Crystal record: HgSc4As4Se (R3m)

HgSc4As4Se was derived from HgGa4As4Se (R3m; itself a constructed crystal) by replacing Ga by Sc.

Our DFT code relaxed the cell in HSE06, with our DFT code's soft PAW datasets, plane waves to 420 eV, Gaussian smearing of 0.02 eV, and energies, forces and stresses corrected to twice the k-points along each axis by r2SCAN's change. A copy was also relaxed with r2SCAN (our DFT code) and the machine-learned potential PET-OMAD-S+D3(BJ).

Computing times, on virtual CPUs of a shared AMD EPYC server
Method | k-points | One run
HSE06 (our DFT code) | 4×4×4 | 64 s on 4 CPUs
r2SCAN (our DFT code) | 7×7×7 | 2.6 min on 1 CPU
rSCAN (VASP) | 7×7×7 | not given
SCAN+rVV10 (VASP) | 7×7×7 | not given
DD-RSH-CAM (VASP) | 4×4×4 | not given
PET-OMAD-S+D3(BJ) | n/a | under 1 s on 1 CPU
One run is the wall time to compute the 10-atom cell from scratch, at fixed geometry with those k-points, plus any analysis of its bands, orbitals and charges, which differs between methods. One run of DD-RSH-CAM (VASP) leaves out the run for its permittivity. Semilocal runs correct the energies, forces and stresses of HSE06 (our DFT code) for a coarse k-mesh, and a single run's time leaves them out.

Spin-orbit coupling is left out of the properties listed below, though the crystal holds Hg. The HSE06 k-mesh is coarse, which can put its gap about 0.05 eV off.

Band gap (eV): HSE06 gives 2.13, r2SCAN gives 1.69
Formation energy (eV/atom): HSE06 gives −0.958, r2SCAN gives −0.968, PET-OMAD-S+D3(BJ) gives −0.651
Volume per atom (Å³): HSE06 gives 28.58, r2SCAN gives 28.49, PET-OMAD-S+D3(BJ) gives 26.80
Harmonic-mean electron mass (m_e): r2SCAN gives 3.154

At 0 K, HSE06 finds no imaginary vibration at the zone centre, though PBEsol in our DFT code finds a vibration that is very soft or unstable.

{"space_group": "R3m (No. 160, hexagonal axes)", "abc_angstrom": [4.342, 4.342, 52.504], "angles": [90, 90, 120], "sites": [["Sc", "3a", 0, 0, 0.8041], ["Sc", "3a", 0, 0, 0.6036], ["Sc", "3a", 0, 0, 0.4044], ["Sc", "3a", 0, 0, 0.2038], ["As", "3a", 0, 0, 0.9518], ["As", "3a", 0, 0, 0.7538], ["As", "3a", 0, 0, 0.5532], ["As", "3a", 0, 0, 0.1535], ["Se", "3a", 0, 0, 0.3554], ["Hg", "3a", 0, 0, 0.0008]]}